Relaxed surfaces of Ag3PTe4 (Pmn21)

Miller indices refer to the conventional cell with roughly a = 8.8 Å, b = 7.7 Å, c = 7.3 Å. A slab's termination, or an adsorbate's site, needn't be the most stable one. Unless it was free, the lattice is the bulk crystal's, which may come from another functional.

A (010) slab (12 Ag, 4 P and 16 Te atoms), relaxed in r2SCAN+rVV10:
32
Lattice="7.2428 0 0 0 8.6513 0 0 0 27.2193" pbc="T T F"
Te 6.614 2.351 7.133
Te 6.614 6.3 7.133
Te 2.634 4.326 8.001
Ag 4.236 2.108 8.375
P 0.166 4.326 8.422
Ag 4.236 6.543 8.375
Ag 6.908 0 8.577
Te 2.654 0 9.06
Ag 3.728 4.326 10.567
Te 6.522 4.326 10.749
P 3.774 0 11.253
Te 6.279 0 11.266
Ag 0.346 2.255 12.2
Ag 0.346 6.396 12.2
Te 3.072 2.119 12.376
Te 3.072 6.532 12.376
Te 6.693 2.206 14.844
Te 6.693 6.445 14.844
Ag 3.968 2.07 15.019
Ag 3.968 6.581 15.019
P 0.152 4.326 15.966
Te 2.657 4.326 15.953
Te 2.9 0 16.47
Ag 0.107 0 16.652
Te 6.276 4.326 18.159
Ag 3.286 4.326 18.643
P 3.787 0 18.797
Ag 0.615 2.217 18.844
Ag 0.615 6.434 18.844
Te 6.256 0 19.218
Te 2.992 1.974 20.086
Te 2.992 6.677 20.086

A (110) slab (12 Ag, 4 P and 16 Te atoms), relaxed in r2SCAN+rVV10 with the first 12 atoms held:
32
Lattice="7.2428 0 0 0 11.5043 0 0 0 24.6576" pbc="T T F"
Te 6.669 5.001 10.271
Ag 3.972 4.992 10.682
Ag 0.351 11.296 11.312
Te 3.048 0.201 11.358
Te 6.438 8.837 11.572
Ag 3.615 8.998 11.755
Ag 7.236 4.252 12.903
Te 2.817 4.412 13.086
Te 6.669 1.545 13.3
Ag 3.972 1.954 13.345
Ag 0.351 8.258 13.975
Te 3.048 8.249 14.387
Te 3.083 11.164 7.237
Te 6.681 7.862 7.633
Ag 0.723 10.205 8.131
Ag 4.282 8.957 8.241
Te 3.358 3.3 8.565
Te 6.447 0.862 8.911
P 3.94 0.989 9.13
Ag 0.786 3.01 9.125
Te 2.724 7.276 9.755
P 0.24 7.315 9.899
P 3.861 5.934 14.759
Te 6.345 5.974 14.903
P 0.319 0.756 15.528
Ag 4.407 10.24 15.532
Te 2.826 0.883 15.747
Te 6.979 9.949 16.093
Ag 0.661 4.293 16.417
Ag 4.344 3.045 16.527
Te 3.059 5.388 17.024
Te 6.704 2.086 17.421

A (120) slab (18 Ag, 6 P and 24 Te atoms), relaxed in r2SCAN+rVV10 with the first 16 atoms held:
48
Lattice="7.2428 0 0 0 18.8914 0 0 0 24.4049" pbc="T T F"
Te 6.669 15.736 10.673
Ag 3.972 16.112 10.839
Ag 7.236 18.437 11.111
Te 6.438 4.319 11.226
Te 2.817 18.535 11.334
Ag 3.615 4.417 11.45
Ag 0.351 6.741 11.721
Te 3.048 7.117 11.888
Te 6.669 12.021 12.301
Te 2.683 14.341 12.541
P 0.194 14.379 12.628
Ag 3.972 11.889 12.69
Ag 0.351 3.041 13.343
P 3.815 0.551 13.405
Te 6.305 0.589 13.492
Te 3.048 2.908 13.732
Te 6.661 4.794 7.3
Te 5.217 13.275 7.469
Te 2.808 7.873 7.857
Ag 4.286 5.629 8.241
Te 3.113 15.059 8.277
Ag 0.277 7.011 8.741
Te 6.695 1.022 8.803
Ag 0.475 13.919 8.77
Te 2.694 3.446 8.893
P 0.207 3.36 9.157
Ag 2.984 12.547 9.214
Ag 5.799 11.836 9.672
Ag 4.234 1.425 9.844
P 3.7 8.605 10.008
Te 6.176 9.011 10.111
Te 2.284 10.53 10.742
Te 6.847 7.968 14.072
Ag 4.116 7.886 14.399
Ag 0.633 17.479 14.596
Ag 0.228 10.63 14.718
Te 6.374 15.21 14.709
Te 3.006 10.486 14.797
Ag 3.469 15.612 14.823
Ag 4.365 4.931 15.069
Te 3.067 18.238 15.457
Te 6.895 4.311 15.758
P 0.317 6.652 16.094
Ag 0.592 13.332 16.103
Te 2.78 6.632 16.449
P 3.919 11.66 16.741
Te 3.072 13.922 17.042
Te 6.289 11.322 17.129

A (120) slab (18 Ag, 6 P and 24 Te atoms), relaxed in r2SCAN+rVV10 with the first 24 atoms held:
48
Lattice="7.2428 0 0 0 18.8914 0 0 0 26.033" pbc="T T F"
Te 6.669 15.736 10.673
Ag 3.972 16.112 10.839
Ag 7.236 18.437 11.111
Te 6.438 4.319 11.226
Te 2.817 18.535 11.334
Ag 3.615 4.417 11.45
Ag 0.351 6.741 11.721
Te 3.048 7.117 11.888
Te 6.669 12.021 12.301
Te 2.683 14.341 12.541
P 0.194 14.379 12.628
Ag 3.972 11.889 12.69
Ag 0.351 3.041 13.343
P 3.815 0.551 13.405
Te 6.305 0.589 13.492
Te 3.048 2.908 13.732
Te 6.669 7.812 14.145
Ag 3.972 8.188 14.312
Ag 7.236 10.513 14.583
Te 6.438 15.286 14.699
Te 2.817 10.611 14.807
Ag 3.615 15.384 14.922
Ag 0.351 17.709 15.194
Te 3.048 18.085 15.36
Te 6.625 4.515 7.235
Te 3.007 7.838 7.835
Ag 4.294 5.484 8.19
Ag 0.724 6.533 8.501
Te 6.726 0.913 8.802
Te 2.684 3.368 8.945
P 0.191 3.247 9.19
Te 6.422 8.489 9.718
Ag 4.266 1.33 9.797
P 3.919 8.568 10.004
Te 3.326 10.935 10.164
Ag 0.749 10.469 10.573
Ag 4.37 4.461 15.46
Te 6.948 3.994 15.869
P 0.297 6.362 16.029
Ag 0.645 13.6 16.236
Te 2.801 6.441 16.315
P 3.812 11.682 16.843
Te 6.305 11.562 17.088
Te 3.104 14.017 17.231
Ag 4.346 8.397 17.532
Ag 0.672 9.445 17.843
Te 6.629 7.091 18.198
Te 3.003 10.415 18.798

A (230) slab (30 Ag, 10 P and 40 Te atoms), relaxed in r2SCAN+rVV10 with the first 46 atoms held:
80
Lattice="7.2428 0 0 0 30.0603 0 0 0 27.5145" pbc="T T F"
Ag 0.351 21.924 11.319
Te 6.669 11.958 11.429
Te 2.683 14.29 11.399
Ag 3.615 4.306 11.462
Ag 0.351 6.647 11.463
P 0.194 14.338 11.481
Te 3.048 7.039 11.585
Te 6.669 26.756 11.565
P 3.815 19.457 11.668
Te 3.048 21.837 11.721
Ag 3.972 27.148 11.687
Ag 7.236 29.489 11.688
Ag 3.972 11.872 11.831
Te 6.305 19.505 11.75
Te 2.817 29.612 11.898
Te 6.438 15.479 13.434
Ag 0.351 3.159 13.501
Ag 3.615 15.602 13.644
Ag 0.351 17.942 13.645
Te 6.669 23.254 13.611
Te 2.683 25.585 13.582
Te 6.669 7.991 13.747
P 0.194 25.633 13.664
Te 3.048 18.335 13.767
P 3.815 0.692 13.851
Te 6.305 0.74 13.933
Te 3.048 3.072 13.903
Ag 3.972 8.384 13.869
Ag 7.236 10.724 13.87
Ag 3.972 23.167 14.013
Te 2.817 10.847 14.081
Te 6.438 26.774 15.616
Ag 0.351 14.454 15.684
Te 6.669 4.489 15.794
Te 2.683 6.82 15.764
P 0.194 6.868 15.846
Ag 3.615 26.897 15.827
Ag 0.351 29.237 15.828
Te 6.669 19.286 15.93
Te 3.048 29.63 15.95
P 3.815 11.988 16.033
Te 6.305 12.036 16.115
Te 3.048 14.367 16.086
Ag 3.972 19.679 16.051
Ag 7.236 22.019 16.053
Ag 3.972 4.402 16.196
Te 6.652 3.89 7.24
Te 3.004 7.264 7.456
Ag 4.326 4.981 8.057
Ag 0.685 6.086 8.24
Te 2.708 2.98 9.101
Te 6.745 0.508 9.226
P 0.215 2.872 9.339
Te 6.414 8.139 9.304
Te 3.323 10.611 9.436
Te 6.665 15.336 9.367
P 3.903 8.234 9.535
Te 2.961 18.498 9.581
Ag 0.738 10.225 9.875
Ag 4.218 16.167 10.141
Ag 4.284 1.039 10.176
Ag 0.486 17.648 10.358
Te 6.465 4.145 11.246
Te 2.843 22.18 16.269
Ag 4.107 8.678 17.156
Ag 0.663 25.286 17.339
Ag 0.597 10.158 17.374
Ag 4.359 16.1 17.639
Te 6.582 7.828 17.933
P 0.281 18.091 17.98
Te 3.043 10.99 18.148
Te 6.945 15.714 18.078
Te 2.792 18.187 18.211
P 3.836 23.453 18.175
Te 3.123 25.818 18.288
Te 6.33 23.345 18.413
Ag 4.307 20.239 19.275
Ag 0.704 21.345 19.458
Te 6.626 19.061 20.059
Te 3.031 22.435 20.275

A (100) slab (12 Ag, 4 P and 16 Te atoms), relaxed in r2SCAN+rVV10 with the first 16 atoms held:
32
Lattice="7.2428 0 0 0 7.5831 0 0 0 29.6827" pbc="T T F"
P 3.815 1.372 11.526
Te 6.305 1.467 11.526
Ag 7.236 6.45 11.526
Te 2.817 6.694 11.526
Ag 3.972 5.268 13.546
Te 3.048 2.618 13.554
Ag 0.351 2.315 13.831
Te 6.669 4.965 13.823
Te 6.438 0.889 15.851
Ag 3.615 1.133 15.851
Te 2.683 6.116 15.851
P 0.194 6.211 15.851
Ag 0.351 2.315 17.871
Te 6.669 4.965 17.879
Te 3.048 2.618 18.149
Ag 3.972 5.268 18.157
Te 2.653 6.054 6.943
Te 6.679 0.976 7.102
P 0.226 6.256 7.246
Ag 4.144 0.523 7.991
Ag 0.332 2.425 9.265
Te 6.635 5.052 9.262
Ag 3.904 5.391 9.322
Te 3.061 2.61 9.493
Te 6.415 1.321 20.234
P 3.891 1.416 20.165
Ag 0.136 6.215 20.228
Te 3.021 6.663 20.403
Ag 0.345 3.482 21.374
Ag 4.835 4.855 21.561
Te 3.013 2.812 22.007
Te 7.041 5.641 22.873

A (100) slab (12 Ag, 4 P and 16 Te atoms), relaxed in r2SCAN+rVV10 with the first 16 atoms held:
32
Lattice="7.2428 0 0 0 7.5831 0 0 0 31.4331" pbc="T T F"
Ag 0.351 2.315 11.534
Te 6.669 4.965 11.526
Te 6.438 0.889 13.554
Ag 3.615 1.133 13.554
Te 2.683 6.116 13.554
P 0.194 6.211 13.554
Ag 0.351 2.315 15.574
Te 6.669 4.965 15.582
Te 3.048 2.618 15.851
Ag 3.972 5.268 15.859
P 3.815 1.372 17.879
Te 6.305 1.467 17.879
Ag 7.236 6.45 17.879
Te 2.817 6.694 17.879
Te 3.048 2.618 19.907
Ag 3.972 5.268 19.899
Te 2.581 2.427 7.336
Ag 3.316 4.819 8.056
Te 6.265 1.879 8.869
P 3.814 1.563 9.251
Te 2.705 6.921 9.457
Ag 7.24 7.304 10.169
Ag 3.983 5.294 11.199
Te 3.071 2.687 11.364
Te 6.692 4.896 20.069
Ag 0.361 2.289 20.235
Ag 3.619 0.279 21.264
Te 6.326 0.662 21.976
P 0.193 6.02 22.182
Te 2.643 5.704 22.564
Ag 6.938 2.764 23.377
Te 6.202 5.156 24.097

A (010) slab (18 Ag, 6 P and 24 Te atoms), relaxed in r2SCAN+rVV10 with the first 16 atoms held:
48
Lattice="7.2428 0 0 0 8.6513 0 0 0 34.8024" pbc="T T F"
Te 6.669 2.298 14.783
Te 6.669 6.354 14.783
Ag 3.972 2.02 15.086
Ag 3.972 6.631 15.086
Te 2.683 4.326 15.934
P 0.194 4.326 16.029
Ag 7.236 0 16.268
Te 2.817 0 16.512
Te 6.438 4.326 18.29
Ag 3.615 4.326 18.534
P 3.815 0 18.773
Te 6.305 0 18.868
Ag 0.351 2.306 19.716
Ag 0.351 6.346 19.716
Te 3.048 2.028 20.019
Te 3.048 6.623 20.019
Te 6.639 2.335 7.141
Te 6.639 6.317 7.141
Te 2.657 4.326 8.011
Ag 4.26 2.106 8.383
P 0.186 4.326 8.408
Ag 4.26 6.545 8.383
Ag 6.924 0 8.631
Te 2.68 0 9.073
Ag 3.722 4.326 10.592
Te 6.525 4.326 10.72
P 3.787 0 11.273
Te 6.3 0 11.328
Ag 0.397 2.28 12.153
Ag 0.397 6.371 12.153
Te 3.102 2.114 12.411
Te 3.102 6.537 12.411
Te 6.724 2.211 22.392
Te 6.724 6.44 22.392
Ag 4.019 2.045 22.649
Ag 4.019 6.606 22.649
P 0.166 4.326 23.529
Te 2.679 4.326 23.475
Te 2.904 0 24.082
Ag 0.101 0 24.21
Te 6.302 4.326 25.73
Ag 3.303 4.326 26.171
P 3.808 0 26.395
Ag 0.638 2.22 26.42
Ag 0.638 6.432 26.42
Te 6.279 0 26.791
Te 3.018 1.991 27.662
Te 3.018 6.66 27.662

A (212) slab (24 Ag, 8 P and 32 Te atoms), relaxed in r2SCAN+rVV10 with the first 29 atoms held:
64
Lattice="11.2829 0 0 -4.6493 16.151 0 0 0 26.9757" pbc="T T F"
Ag 0.004 1.062 11.174
P 3.192 9.415 11.236
Ag 4.64 13.561 11.227
Te 3.833 7.028 11.295
Ag 1.543 5.549 11.399
Te -4.047 14.526 11.398
Te 5.24 10.83 11.478
Te 2.13 2.814 11.64
Ag 0.996 15.086 11.953
P 8.834 6.838 12.18
Ag -1.001 10.787 12.243
Ag 7.184 2.775 12.415
Te 1.594 10.161 12.996
Te 9.475 1.578 13.291
Te -0.402 5.913 13.278
Te 3.122 14.048 13.441
P 3.192 2.294 13.844
Ag 4.64 6.44 13.835
Ag 6.638 10.092 13.782
Te -0.816 16.059 13.902
Te 7.236 7.405 14.005
Ag -3.107 14.579 14.007
Te 5.24 3.71 14.085
Te -2.519 11.845 14.248
Ag 0.996 7.965 14.561
P 4.184 15.868 14.787
Ag -1.001 3.667 14.85
Ag 2.535 11.805 15.022
Te 1.594 3.04 15.604
Te -1.807 15.748 7.96
Te -3.372 12.197 8.118
Ag 1.285 1.8 8.607
Te 1.328 4.687 8.574
Te 4.018 14.123 8.614
Te 9.838 2.025 8.818
P 8.049 0.297 8.864
Te 2.22 9.728 9.017
Ag 1.957 12.515 9.42
Ag 0.565 7.354 9.474
P -2.442 13.92 9.504
Ag -1.007 4.781 9.785
Ag 3.644 1.202 10.026
Ag 7.574 10.358 10.102
Te 6.359 1.077 10.435
Te -1.704 8.63 10.608
Te -0.411 13.059 10.747
Te 7.817 5.075 10.818
Ag 7.472 3.098 15.604
Te 4.512 9.953 15.628
Ag 0.86 0.53 15.849
Ag -1.94 7.362 15.821
Te 6.043 14.483 15.826
Ag 0.705 15.35 15.972
Te 2.916 6.505 16.07
P -1.198 11.451 16.41
Ag 6.504 11.469 16.46
Te 7.599 0.55 16.727
Te -0.269 9.182 16.828
Te 0.785 12.83 16.888
Te 8.761 4.96 17.097
P 4.452 8.035 17.2
Ag 7.976 9.17 17.642
Te 6.575 6.86 17.914
Te -2.818 11.876 18.234

A (212) slab (36 Ag, 12 P and 48 Te atoms), relaxed in r2SCAN+rVV10 with the first 29 atoms held:
96
Lattice="11.2829 0 0 -4.6493 16.151 0 0 0 32.1906" pbc="T T F"
P 3.192 2.294 13.844
Ag 4.64 6.44 13.835
Ag 6.638 10.092 13.782
Te -0.816 16.059 13.902
Te 7.236 7.405 14.005
Ag -3.107 14.579 14.007
Te 5.24 3.71 14.085
Te -2.519 11.845 14.248
Ag 0.996 7.965 14.561
P 4.184 15.868 14.787
Ag -1.001 3.667 14.85
Ag 2.535 11.805 15.022
Te 1.594 3.04 15.604
Te 4.826 10.608 15.898
Te 6.232 14.944 15.886
Te 3.122 6.928 16.048
Ag 6.638 2.972 16.389
Ag -0.009 15.47 16.442
Te -0.816 8.938 16.51
P -1.457 11.325 16.451
Te 7.236 0.285 16.613
Ag 8.176 7.458 16.614
Te 0.591 12.74 16.693
Te 8.763 4.724 16.855
Ag 0.996 0.844 17.168
P 4.184 8.748 17.395
Ag 5.633 12.697 17.458
Ag 2.535 4.685 17.63
Te -3.055 12.07 18.211
Te -1.756 15.712 7.989
Te -3.381 12.176 8.166
Te 1.266 4.689 8.446
Ag 1.432 1.851 8.582
Te 9.877 1.977 8.696
Te 3.957 14.116 8.659
P 8.028 0.304 8.879
Te 2.194 9.715 9.03
Ag 0.524 7.386 9.407
Ag 1.901 12.507 9.507
P -2.468 13.917 9.541
Ag -1.062 4.717 9.705
Ag 3.795 1.095 10.059
Ag 7.535 10.362 10.167
Te 6.493 1.143 10.57
Te -1.789 8.548 10.561
Te 7.81 5.081 10.831
Te -0.471 13.028 10.837
Ag 0.019 1.183 11.018
Ag 1.439 5.468 11.196
P 3.147 9.328 11.249
Ag 4.657 13.5 11.247
Te 3.803 6.969 11.288
Te -4.093 14.633 11.367
Te 5.19 10.784 11.52
Te 2.266 2.83 11.564
Ag 0.961 15.092 11.917
P 8.853 6.79 12.226
Ag -1.117 10.644 12.176
Ag 7.382 2.963 12.569
Te 1.532 10.181 12.99
Te 9.575 1.551 13.263
Te -0.329 5.903 13.28
Te 3.107 14.058 13.43
Te 4.821 3.406 18.469
Te 6.242 7.811 18.502
Ag 2.85 12.218 18.578
Te -1.627 15.851 18.642
Te 2.525 9.515 19.033
Te 10.434 1.922 19.097
P 9.878 4.356 19.069
Ag -1.141 8.33 19.115
Te 0.539 5.893 19.192
Ag 8.046 0.596 19.279
Te 4.616 14.132 19.53
Ag 7.672 9.856 19.863
P 4.111 1.523 19.968
Ag 5.754 5.478 20.046
Ag -1.997 13.589 20.422
Te 0.128 11.731 20.454
Ag 2.825 5.135 20.643
Ag 4.662 9.518 20.811
Ag 7.136 2.772 20.97
Te 8.448 5.067 20.994
Te 6.006 0.335 21.095
Ag 0.675 1.08 21.134
Ag 2.157 13.342 21.148
Te -1.836 8.599 21.708
Te 2.883 2.577 21.81
P 5.616 13.481 21.763
Te 4.038 7.091 22.113
Te 6.382 11.14 22.078
Te -3.667 14.808 22.278
P -0.086 10.199 22.413
Ag 3.37 11.185 22.786
Te 1.966 8.892 23.143
Te 3.747 13.898 23.335

A (101) slab (12 Ag, 4 P and 16 Te atoms), relaxed in r2SCAN+rVV10 with the first 12 atoms held:
32
Lattice="7.5831 0 0 0 11.2829 0 0 0 25.507" pbc="T T F"
Te 2.618 4.248 10.844
Te 4.965 9.889 10.844
Ag 5.268 3.648 11.547
Ag 2.315 9.29 11.547
Te 1.467 0.602 12.039
Te 6.116 6.244 12.039
Ag 6.45 0.004 12.754
Ag 1.133 5.646 12.754
Te 4.965 2.13 13.794
Te 2.618 7.771 13.794
Ag 2.315 1.543 14.507
Ag 5.268 7.184 14.507
Te 5.215 7.161 7.937
Te 2.633 1.45 8.149
Ag 1.648 10.38 8.822
Ag 3.062 6.022 8.913
Te 6.761 2.987 9.258
Te 1.03 7.91 9.433
Ag 5.055 0.947 9.451
P 1.366 2.245 10.11
P 6.181 7.832 10.072
Te 0.764 3.77 14.78
Te 6.79 9.422 14.851
P 6.121 3.143 15.746
P 1.53 9.021 15.705
Te 4.76 5.165 16.369
Ag 5.242 10.924 16.431
Ag 1.929 5.4 16.506
Te 2.552 11.084 16.551
Ag 6.906 6.613 16.916
Te 6.326 1.798 17.717
Te 1.579 7.72 17.825

A (111) slab (18 Ag, 6 P and 24 Te atoms), relaxed in r2SCAN+rVV10 with the first 21 atoms held:
48
Lattice="10.4862 0 0 5.0026 10.1133 0 0 0 28.4634" pbc="T T F"
Te 4.791 2.369 11.639
Ag 11.071 7.726 11.68
Te 6.711 9.94 11.924
Ag 6.434 7.182 12.028
Ag 3.325 4.654 12.302
Te 12.9 9.376 12.854
Te 8.989 6.587 13.026
P 9.36 4.119 13.187
Ag 6.069 1.068 13.773
Te 11.685 3.684 13.905
Te 4.791 6.3 14.019
Ag 1.432 1.013 14.416
Te 7.572 3.22 14.67
P 13.846 8.193 14.808
Te 3.986 0.404 15.406
Ag 9.671 7.808 15.444
Te 15.277 9.77 16.12
Ag 6.069 5.013 16.161
Te 12.195 7.227 16.404
Ag 11.918 4.469 16.508
Ag 8.809 1.941 16.783
Te 2.645 1.864 8.293
Ag 0.461 0.396 8.421
P 3.774 6.944 8.69
Te 13.604 9.338 8.666
Te 6.167 6.762 9.304
Te 9.846 9.004 9.521
Ag 11.444 3.398 9.787
Te 12.567 5.931 10.215
P 3.491 0.687 10.304
Ag 6.307 4.354 10.487
Te 8.96 3.18 10.902
Ag 9.663 0.454 11.001
Te 7.998 6.618 17.274
Te 4.004 3.922 17.515
P 4.369 1.42 17.643
Ag 6.157 8.431 18.316
Te 6.621 0.748 18.39
Te 10.389 3.357 18.529
Ag 13.253 7.293 18.879
Te 2.48 0.777 19.123
P 9.165 5.417 19.182
Ag 5.223 5.651 19.313
Ag 6.607 3.097 19.595
Ag 8.918 8.684 19.559
Te 10.812 6.913 20.242
Te 4.658 8.034 20.57
Te 7.497 5.145 20.989

A (112) slab (24 Ag, 8 P and 32 Te atoms), relaxed in r2SCAN+rVV10 with the first 23 atoms held:
64
Lattice="11.5043 0 0 -1.5075 13.5105 0 0 0 26.21" pbc="T T F"
Te 3.454 0.076 10.88
Ag 0.747 0.716 11.146
Te 9.03 12.076 11.408
Te 1.748 5.914 11.463
Ag 8.043 7.289 11.685
Te 9.218 4.777 11.753
Ag 8.245 0.002 12.022
P 4.094 5.988 12.325
Te 4.996 11.33 12.313
P 2.65 12.079 12.747
Te 1.159 10.108 12.816
Te 4.798 3.657 12.896
Ag 0.007 4.723 13.314
Te 0.586 2.074 13.627
Ag 7.505 3.626 13.588
Ag 10.205 10.946 13.652
Te 8.452 8.773 13.937
Ag 5.745 9.412 14.203
Te 8.253 1.1 14.52
Te 4.031 7.262 14.465
Ag 3.045 2.475 14.742
Te 2.713 13.474 14.81
Ag 1.739 8.698 15.079
Te -0.535 11.428 7.72
Te 7.927 4.665 7.843
Te 3.566 2.489 7.888
Te 2.919 9.245 8.012
Ag 1.644 0.494 8.341
Te 7.151 10.008 8.378
Ag 8.065 7.205 8.781
Ag 5.302 4.78 8.956
Te -0.023 2.678 9.119
Ag 1.953 11.448 9.164
P 9.399 10.559 9.415
Ag 6.253 12.346 9.469
Ag 2.414 4.175 9.561
P 9.045 3.364 9.667
Te 7.328 1.531 9.918
Ag 4.515 9.995 10.001
Te 10.251 8.352 10.104
Ag 4.703 2.504 10.431
Ag 1.659 8.67 10.4
Te 5.457 7.128 10.564
P 10.614 1.123 15.404
Te 0.039 6.512 15.357
P 9.212 7.262 15.827
Te 7.781 5.207 15.904
Te 9.731 12.284 15.993
Ag 6.431 0.471 16.47
Te 5.154 11.03 16.483
Ag 5.331 6.048 16.639
Ag 0.805 4.273 16.71
Ag 0.978 12.488 16.717
Ag 7.732 10.439 16.766
Te 3.508 3.974 16.972
Te 10.665 2.287 17.609
Ag 7.927 3.045 17.619
Te 1.32 9.883 17.6
P 3.72 9.55 17.762
Te 9.342 8.57 17.862
Te 2.265 0.751 18.826
Te 4.429 7.557 18.756
Te 6.098 1.527 18.913
P 3.813 2.631 19.08

A (112) slab (24 Ag, 8 P and 32 Te atoms), relaxed in r2SCAN+rVV10 with the first 23 atoms held:
64
Lattice="11.5043 0 0 -1.5075 13.5105 0 0 0 26.21" pbc="T T F"
Te 3.454 0.076 10.88
Ag 0.747 0.716 11.146
Te 9.03 12.076 11.408
Te 1.748 5.914 11.463
Ag 8.043 7.289 11.685
Te 9.218 4.777 11.753
Ag 8.245 0.002 12.022
P 4.094 5.988 12.325
Te 4.996 11.33 12.313
P 2.65 12.079 12.747
Te 1.159 10.108 12.816
Te 4.798 3.657 12.896
Ag 0.007 4.723 13.314
Te 0.586 2.074 13.627
Ag 7.505 3.626 13.588
Ag 10.205 10.946 13.652
Te 8.452 8.773 13.937
Ag 5.745 9.412 14.203
Te 8.253 1.1 14.52
Te 4.031 7.262 14.465
Ag 3.045 2.475 14.742
Te 2.713 13.474 14.81
Ag 1.739 8.698 15.079
Te -0.535 11.453 7.705
Te 3.585 2.498 7.892
Te 7.922 4.677 7.857
Te 2.885 9.207 8.021
Ag 1.657 0.506 8.347
Te 7.189 10.012 8.358
Ag 8.055 7.229 8.768
Ag 5.281 4.769 8.937
Te -0.02 2.68 9.119
Ag 1.952 11.439 9.165
P 9.409 10.569 9.406
Ag 6.154 12.251 9.547
Ag 2.415 4.164 9.574
P 9.042 3.362 9.67
Te 7.341 1.508 9.894
Te 10.249 8.356 10.105
Ag 4.45 9.9 10.06
Ag 4.733 2.492 10.435
Ag 1.632 8.662 10.413
Te 5.471 7.111 10.551
Te 0.037 6.519 15.349
P 10.613 1.126 15.399
P 9.205 7.25 15.825
Te 7.766 5.202 15.913
Te 9.731 12.287 15.992
Ag 6.441 0.469 16.485
Te 5.162 11.032 16.488
Ag 0.864 4.269 16.656
Ag 5.332 6.077 16.663
Ag 0.981 12.511 16.729
Ag 7.741 10.438 16.77
Te 3.551 3.947 16.982
Te 10.672 2.328 17.567
Ag 7.934 3 17.607
Te 1.307 9.894 17.583
P 3.704 9.553 17.74
Te 9.333 8.551 17.864
Te 4.391 7.565 18.764
Te 2.261 0.73 18.853
Te 6.108 1.508 18.938
P 3.832 2.597 19.094

A (211) slab (24 Ag, 8 P and 32 Te atoms), relaxed in r2SCAN+rVV10 with the first 32 atoms held:
64
Lattice="10.4862 0 0 -0.4811 13.5858 0 0 0 28.998" pbc="T T F"
Ag 3.325 4.174 11.792
Ag 6.069 0.304 11.998
P 8.362 10.728 11.99
Ag 0.585 7.279 12.218
Ag 6.434 6.651 12.366
P 9.36 3.377 12.45
Ag 4.188 10.154 12.463
Ag 1.432 0.04 12.587
Te 1.199 2.73 12.985
Te 8.989 5.76 13.113
Te 6.711 9.289 13.178
Te 3.505 12.725 13.321
Te 7.572 2.04 13.555
Te 9.793 11.784 13.748
Te 2.414 8.451 13.871
Te 4.791 5.162 13.956
Ag 8.809 0.136 15.127
P 3.36 6.689 15.325
Ag 0.585 9.852 15.333
Ag 6.069 3.241 15.553
Ag 1.432 2.613 15.702
Ag 9.671 6.116 15.799
P 3.876 12.925 15.786
Ag 6.434 9.587 15.922
Te 6.201 12.277 16.32
Te 3.986 1.722 16.448
Te 1.709 5.251 16.513
Te 8.989 8.686 16.656
Te 2.088 11.587 16.89
Te 4.791 7.745 17.083
Te 7.898 4.412 17.206
Te 10.274 1.124 17.291
Te 2.49 2.744 7.192
Te 5.278 0.027 7.354
P 3.607 1.191 8.635
P 4.03 7.444 9.139
Ag 1.195 3.825 9.281
Ag 5.19 11.713 9.259
Te 6.403 7.01 9.635
Te 1.522 13.041 9.639
Te 3.392 9.774 9.736
Te 9.111 3.224 9.998
Ag 6.388 4.362 10.009
Ag 10.149 0.663 10.243
Te 2.211 6.18 10.275
Te 7.462 12.493 10.497
Te 4.797 2.258 10.592
Te 9.891 9.369 10.645
Ag 1.523 10.895 11.671
Ag 2.486 8.984 17.907
Ag 0.034 12.421 18.528
P 9.002 2.742 18.702
Ag 5.139 2.843 18.7
Ag 5.949 5.682 18.741
Ag 7.004 12.883 18.816
Ag 1.941 6.165 19.149
P 9.128 8.945 19.164
Te 0.497 3.636 19.922
Te 7.275 1.675 20.105
Te 0.929 8.508 20.089
Te 8.721 11.211 20.082
Ag 9.724 5.943 20.225
Te 3.937 4.696 20.297
Te 7.502 7.479 20.318

A (113) slab (30 Ag, 10 P and 40 Te atoms), relaxed in r2SCAN+rVV10 with the first 28 atoms held:
80
Lattice="11.5043 0 0 3.4909 18.5777 0 0 0 25.2732" pbc="T T F"
Ag 12.503 8.502 10.455
Te 6.158 15.022 10.76
Te 1.748 5.858 10.958
P 7.648 16.978 11.017
Te 9.218 4.688 11.058
Ag 8.043 7.177 11.404
Te 13.45 13.521 11.646
Ag 3.699 15.712 11.723
P 4.094 5.789 11.821
Te 9.03 11.945 11.918
Te 4.798 3.396 12.001
Ag 10.743 14.108 12.014
Te 0.586 1.714 12.462
Ag 11.511 4.378 12.589
Ag 7.505 3.251 12.678
Te 4.996 11.059 12.689
Ag 6.737 13.26 12.761
Te 12.664 9.771 12.983
Te 8.253 0.606 13.182
P 2.65 11.727 13.24
Te 7.711 18.014 13.281
Ag 3.045 1.925 13.627
Te 8.452 8.27 13.87
Ag 10.205 10.461 13.946
P 10.6 0.537 14.044
Te 4.031 6.693 14.141
Ag 5.745 8.857 14.237
Te 3.29 16.722 14.224
Te 3.838 3.536 7.02
Te 8.12 5.303 7.044
Te 3.348 13.872 7.618
Te 11.273 2.894 7.943
Te 10.348 12.085 7.965
Ag 5.517 5.313 8.212
P 13.211 15.518 8.224
Ag 7.643 7.682 8.289
Te 2.507 9.805 8.442
Te 7.454 1.853 8.605
Te 6.775 10.384 8.687
P 9.027 3.747 8.759
Ag 2.074 4.026 8.967
Ag 12.951 12.257 9.025
Ag 11.116 14.438 9.051
Te 3.538 0.097 9.286
Ag 4.334 11.822 9.344
Ag 4.826 2.638 9.368
Ag 0.945 1.04 9.656
P 9.038 10.851 9.656
Te 14.094 17.272 9.737
Te 9.903 8.528 9.772
Te 5.494 7.158 10.297
Ag 8.341 0.06 10.414
Te 10.097 16.451 10.596
Ag 3.92 9.42 10.724
Te 10.271 15.04 14.629
Te 11.53 6.132 14.788
Ag 6.027 16.458 14.866
Ag 9.926 17.735 14.926
Ag 6.045 1.944 14.993
Ag 12.898 14.928 14.994
Ag 5.696 4.749 15.1
Te 8.287 4.158 15.341
Ag 1.635 8.376 15.277
Ag 0.79 3.634 15.461
P 9.159 6.508 15.509
Te 2.833 12.651 15.535
Te 6.698 13.807 15.498
Te 3.453 3.321 16.046
Ag 5.381 11.342 16.035
Te 11.068 1.389 16.496
Ag 12.397 10.921 16.538
Te 9.743 11.54 16.49
P 9.028 13.951 16.499
Ag 7.638 9.781 16.563
Te 5.291 18.413 17.057
Te 5.049 8.837 17.162
Te 5.708 0.322 17.348
Te 8.86 7.522 17.67
P 3.593 1.508 17.778
Te 2.292 8.962 17.815
